Relaxed structures: R-3m NaYS2(10-14) on I-4 Cu2ZnSnS4(001)

2 cells of NaYS2(10-14) on 2 of Cu2ZnSnS4(001), with [1-210] along [110]; the film is strained by −3.6% and −4.5% in the plane and +2.1% along its normal. The learned potential PET-MAD placed the film on the substrate, for up to three pairs of terminations. DFT then relaxed up to 6 Å on each side of the interface, with the rest of the substrate held and the rest of the film rigid, and the same atoms of each slab alone.

The interface (20 Cu, 14 Na, 68 S, 10 Sn, 14 Y and 10 Zn atoms), relaxed in r2SCAN+rVV10:
136
Lattice="5.3958 5.3958 0 -5.3958 5.3958 0 0 0 60.48" pbc="T T F"
Cu 2.668 2.717 7.546
Zn 0.033 10.752 7.718
S -1.291 3.991 8.106
S 1.276 6.786 8.101
S 1.306 1.464 8.501
S -1.312 9.31 8.497
Cu -0.228 2.874 9.718
Sn -2.445 5.202 9.693
Sn 2.458 5.595 9.684
Cu 0.237 7.917 9.715
S -1.304 1.371 11.089
S 1.247 4.002 11.087
S -1.238 6.794 11.093
S 1.303 9.428 11.085
Zn -2.701 2.701 12.396
Zn 2.698 2.699 12.367
Cu 0.001 5.392 12.41
Cu 5.391 5.397 12.379
S -1.393 4.125 13.686
S 4.003 4.125 13.686
S -4.003 6.666 13.686
S 1.393 6.666 13.686
Sn 0 2.698 15.078
Cu -2.698 5.396 15.078
Cu 2.698 5.396 15.078
Sn 0 8.094 15.078
S -3.968 4.091 16.471
S 1.427 4.091 16.471
S -1.427 6.701 16.471
S 3.968 6.701 16.471
Zn 0 0 17.771
Cu -2.698 2.698 17.771
Cu 2.698 2.698 17.771
Zn 0 5.396 17.771
S 1.305 1.427 19.071
S -1.305 3.968 19.071
S 1.305 6.823 19.071
S -1.305 9.364 19.071
Cu 0 2.698 20.463
Sn -2.698 5.396 20.463
Sn 2.698 5.396 20.463
Cu 0 8.094 20.463
S -1.27 1.393 21.855
S 1.27 4.003 21.855
S -1.27 6.789 21.855
S 1.27 9.399 21.855
Cu 0 0 23.155
Zn -2.698 2.698 23.155
Zn 2.698 2.698 23.155
Cu 0 5.396 23.155
S -1.393 4.125 24.455
S 4.003 4.125 24.455
S -4.003 6.666 24.455
S 1.393 6.666 24.455
Sn 0 2.698 25.847
Cu -2.698 5.396 25.847
Cu 2.698 5.396 25.847
Sn 0 8.094 25.847
S -3.968 4.091 27.24
S 1.427 4.091 27.24
S -1.427 6.701 27.24
S 3.968 6.701 27.24
Zn 0.015 0.02 28.534
Cu -2.697 8.09 28.532
Cu 2.683 8.082 28.542
Zn -0.008 5.39 28.555
S 1.258 1.488 29.836
S -1.367 3.997 29.842
S -1.231 9.298 29.797
S 1.361 6.765 29.865
Sn 2.763 5.269 31.211
Sn -2.724 5.482 31.248
Cu -0.033 2.801 31.252
Cu 0.097 8.049 31.286
S -1.366 1.471 32.584
S -1.308 6.836 32.611
S 1.056 9.666 32.616
S 1.465 3.833 32.653
Cu -0.347 4.942 33.26
Zn 2.054 7.791 33.27
S -1.137 4.131 35.276
S 1.548 6.896 35.324
Y -1.126 1.458 35.492
Y 1.548 4.158 35.473
Na -1.199 6.881 35.502
Na -3.854 4.244 35.644
S 1.503 1.52 35.675
S 4.204 4.208 35.66
S -1.209 1.537 38.232
S 1.492 4.247 38.23
Na -1.219 4.256 38.346
Y 1.472 1.567 38.406
Y 4.17 4.252 38.392
Na 1.476 6.958 38.405
S -3.938 4.278 38.528
S -1.243 6.97 38.518
S 1.47 1.566 41.162
S 4.168 4.264 41.162
Na -1.251 1.585 41.275
Y -3.951 4.282 41.276
Na 1.447 4.283 41.275
Y -1.253 6.98 41.276
S -1.274 4.303 41.388
S 1.423 7 41.388
S -3.951 4.289 44.035
S -1.253 6.987 44.035
Na 1.422 1.61 44.148
Y -1.278 4.307 44.148
Na 4.12 4.308 44.148
Y 1.42 7.005 44.148
S -1.299 1.63 44.261
S 1.399 4.328 44.261
S -1.278 4.314 46.907
S 1.42 7.012 46.907
Y -1.303 1.634 47.021
Na -3.999 4.333 47.02
Y 1.395 4.332 47.021
Na -1.301 7.031 47.02
S 1.373 1.655 47.133
S 4.071 4.353 47.133
S -1.311 1.644 49.776
S 1.387 4.342 49.776
Y 1.352 1.675 49.906
S -4.045 4.377 49.949
Na -1.32 4.351 49.924
Y 4.05 4.373 49.906
Na 1.378 7.049 49.924
S -1.347 7.075 49.949
Y -3.98 4.309 52.608
Y -1.282 7.007 52.608
S 1.409 1.62 52.654
S 4.107 4.318 52.654
Na -1.361 1.693 52.78
Na 1.337 4.391 52.78
S -1.388 4.416 52.972
S 1.31 7.114 52.972

The strained slab of R-3m NaYS2(10-14) alone (14 Na, 28 S and 14 Y atoms), relaxed in r2SCAN+rVV10:
56
Lattice="5.3958 5.3958 0 -5.3958 5.3958 0 0 0 30.72" pbc="T T F"
S -1.169 4.195 6.538
S 1.529 6.893 6.538
Na -3.893 4.222 6.729
Na -1.195 6.92 6.729
Y -1.276 1.603 6.899
S 1.429 1.597 6.851
Y 1.421 4.3 6.899
S 4.127 4.294 6.851
S -1.21 1.536 9.557
Y 1.486 1.538 9.6
S 1.488 4.234 9.557
Y 4.184 4.236 9.6
Na -1.237 4.26 9.587
Na 1.461 6.958 9.587
S -3.944 4.27 9.73
S -1.246 6.968 9.73
S 1.465 1.561 12.372
S 4.163 4.259 12.372
Na -1.255 1.58 12.486
Y -3.955 4.277 12.486
Na 1.443 4.278 12.486
Y -1.257 6.975 12.486
S -1.279 4.298 12.599
S 1.419 6.995 12.599
S -3.955 4.284 15.245
S -1.257 6.982 15.245
Na 1.418 1.605 15.358
Y -1.282 4.302 15.358
Na 4.115 4.303 15.358
Y 1.416 7 15.358
S -1.304 1.625 15.471
S 1.394 4.323 15.471
S -1.282 4.309 18.118
S 1.415 7.007 18.118
Y -1.307 1.629 18.231
Na -4.003 4.328 18.231
Y 1.391 4.327 18.231
Na -1.305 7.026 18.231
S 1.369 1.65 18.344
S 4.067 4.348 18.344
S -1.315 1.639 20.986
S 1.383 4.337 20.986
Y 1.348 1.67 21.116
Na -1.324 4.346 21.134
Y 4.046 4.368 21.116
Na 1.374 7.044 21.134
S -4.049 4.372 21.16
S -1.351 7.07 21.16
Y -3.984 4.304 23.819
Y -1.286 7.002 23.819
S 1.405 1.615 23.864
S 4.103 4.313 23.864
Na -1.365 1.688 23.99
Na 1.333 4.386 23.99
S -1.392 4.411 24.182
S 1.306 7.109 24.182

The interface (20 Cu, 14 Na, 68 S, 10 Sn, 14 Y and 10 Zn atoms), relaxed in r2SCAN+rVV10:
136
Lattice="5.3958 5.3958 0 -5.3958 5.3958 0 0 0 60.48" pbc="T T F"
Sn -2.011 4.812 7.417
Cu -0.123 2.827 8.336
S 1.45 4.235 8.535
S 3.944 6.588 8.536
S -4.053 4.078 8.637
S -1.204 6.821 8.618
Zn 2.673 2.724 9.708
Cu 0.039 0.102 9.808
Zn 2.616 7.963 9.792
Cu -0.026 5.345 9.869
S -1.45 4.073 11.223
S 4.023 4.155 11.153
S 1.371 6.588 11.242
S -3.949 6.685 11.207
Sn 0.007 2.693 12.55
Sn -0.009 8.102 12.533
Cu -2.689 5.389 12.591
Cu 2.738 5.356 12.585
S -3.968 4.091 13.983
S 1.427 4.091 13.983
S -1.427 6.701 13.983
S 3.968 6.701 13.983
Zn 0 0 15.283
Cu -2.698 2.698 15.283
Cu 2.698 2.698 15.283
Zn 0 5.396 15.283
S 1.305 1.427 16.583
S -1.305 3.968 16.583
S 1.305 6.823 16.583
S -1.305 9.364 16.583
Cu 0 2.698 17.975
Sn -2.698 5.396 17.975
Sn 2.698 5.396 17.975
Cu 0 8.094 17.975
S -1.27 1.393 19.368
S 1.27 4.003 19.368
S -1.27 6.789 19.368
S 1.27 9.399 19.368
Cu 0 0 20.668
Zn -2.698 2.698 20.668
Zn 2.698 2.698 20.668
Cu 0 5.396 20.668
S -1.393 4.125 21.968
S 4.003 4.125 21.968
S -4.003 6.666 21.968
S 1.393 6.666 21.968
Sn 0 2.698 23.36
Cu -2.698 5.396 23.36
Cu 2.698 5.396 23.36
Sn 0 8.094 23.36
S -3.968 4.091 24.752
S 1.427 4.091 24.752
S -1.427 6.701 24.752
S 3.968 6.701 24.752
Zn 0 0 26.052
Cu -2.698 2.698 26.052
Cu 2.698 2.698 26.052
Zn 0 5.396 26.052
S 1.305 1.427 27.352
S -1.305 3.968 27.352
S 1.305 6.823 27.352
S -1.305 9.364 27.352
Cu -0.005 2.693 28.728
Sn 2.719 5.414 28.749
Cu 0.105 8.205 28.741
Sn -2.762 5.334 28.75
S -1.202 6.755 29.97
S -1.26 1.416 30.135
S 1.349 3.92 30.095
S 1.262 9.428 30.283
Cu -0.066 5.34 31.301
Zn -2.501 7.859 31.436
Cu -0.04 0.089 31.598
Zn 2.767 7.991 31.6
S 1.285 1.578 32.819
S -1.304 4.074 32.804
S 3.893 4.126 32.769
S 1.095 6.919 32.764
Sn 1.43 4.505 33.169
Cu -3.037 5.178 33.601
S -1.237 1.512 35.634
Y 4.204 4.298 35.576
S 1.445 4.356 35.627
Na 1.462 7.076 35.601
Y 1.353 1.644 35.687
S -3.923 4.366 35.651
Na -1.244 4.219 35.756
S -1.325 7.014 35.776
S 1.446 1.617 38.425
S 4.167 4.292 38.351
Na -1.277 1.61 38.477
Y -3.959 4.335 38.525
Y -1.266 7.026 38.482
S -1.284 4.341 38.643
Na 1.455 4.336 38.646
S 1.41 7.058 38.63
S -3.969 4.34 41.277
S -1.271 7.038 41.277
Na 1.403 1.661 41.39
Y -1.296 4.358 41.391
Na 4.101 4.359 41.39
Y 1.402 7.056 41.391
S -1.318 1.68 41.504
S 1.38 4.378 41.504
S -1.297 4.365 44.15
S 1.401 7.063 44.15
Y -1.321 1.685 44.263
Na -4.017 4.384 44.263
Y 1.377 4.383 44.263
Na -1.319 7.082 44.263
S 1.355 1.705 44.376
S 4.053 4.403 44.376
S -1.322 1.692 47.022
S 1.376 4.39 47.022
Y 1.352 1.71 47.136
Na -1.345 4.409 47.136
Y 4.05 4.408 47.136
Na 1.353 7.107 47.136
S -4.066 4.428 47.249
S -1.368 7.126 47.249
S 1.343 1.719 49.891
S 4.041 4.417 49.891
Na -1.363 1.729 50.039
Y -4.087 4.449 50.021
Na 1.335 4.427 50.039
Y -1.389 7.147 50.021
S -1.39 4.452 50.065
S 1.308 7.15 50.065
Y -1.326 4.385 52.724
Y 1.372 7.083 52.724
S -4.03 4.394 52.769
S -1.332 7.091 52.769
Na 1.293 1.768 52.895
Na 3.991 4.466 52.895
S -1.431 1.794 53.087
S 1.266 4.491 53.087
